Relaxed crystal structures

TeO2 (P41212), relaxed in HSE06+D3:
{"group": "P4_12_12", "cell": {"a": 4.767, "c": 7.562}, "sites": [["Te", "4a", 0.0241, 0.0241, 0], ["O", "8b", 0.1401, 0.2566, 0.1863]]}

TeO2 (C2/c), relaxed in HSE06+D3:
{"group": "C2/c", "cell": {"a": 7.175, "b": 4.921, "c": 5.23, "beta": 101.51}, "sites": [["Te", "4e", 0, 0.1767, 0.25], ["O", "8f", 0.156, 0.9212, 0.1167]]}

Te2O5 (C2/c), relaxed in r2SCAN+rVV10:
{"group": "C2/c", "cell": {"a": 7.071, "b": 7.333, "c": 7.097, "beta": 102.47}, "sites": [["Te", "4a", 0, 0, 0], ["Te", "4e", 0, 0.5823, 0.25], ["O", "4e", 0, 0.1049, 0.25], ["O", "8f", 0.1015, 0.7638, 0.1077], ["O", "8f", 0.2587, 0.0724, 0.0179]]}

TeO2 (Cmc21), relaxed in r2SCAN+rVV10:
{"group": "Cmc2_1", "cell": {"a": 4.022, "b": 9.936, "c": 4.494}, "sites": [["Te", "4a", 0, 0.1287, 0.25], ["O", "4a", 0, 0.0655, 0.8388], ["O", "4a", 0, 0.6278, 0.2757]]}

TeO2 (Pca21), relaxed in HSE06+D3:
{"group": "Pca2_1", "cell": {"a": 5.805, "b": 5.91, "c": 5.04}, "sites": [["Te", "4a", 0.0287, 0.2243, 0], ["O", "4a", 0.0976, 0.9307, 0.8829], ["O", "4a", 0.2837, 0.3375, 0.1997]]}

TeO2 (P-421m), relaxed in HSE06+D3:
{"group": "P-42_1m", "cell": {"a": 4.822, "c": 4.283}, "sites": [["Te", "2c", 0, 0.5, 0.1505], ["O", "4e", 0.1971, 0.6971, 0.8457]]}

TeO2 (Fdd2), relaxed in HSE06+D3:
{"group": "Fdd2", "cell": {"a": 8.088, "b": 10.298, "c": 4.366}, "sites": [["Te", "8a", 0, 0, 0], ["O", "16b", 0.1504, 0.062, 0.2919]]}

Te4O9 (P-3), relaxed in HSE06+D3:
{"group": "P-3", "cell": {"a": 9.286, "c": 5.103}, "sites": [["Te", "2d", "1/3", "2/3", 0.4284], ["Te", "6g", 0.026, 0.2952, 0.7228], ["O", "6g", 0.6913, 0.5118, 0.7799], ["O", "6g", 0.0361, 0.7734, 0.626], ["O", "6g", 0.3725, 0.847, 0.6632]]}
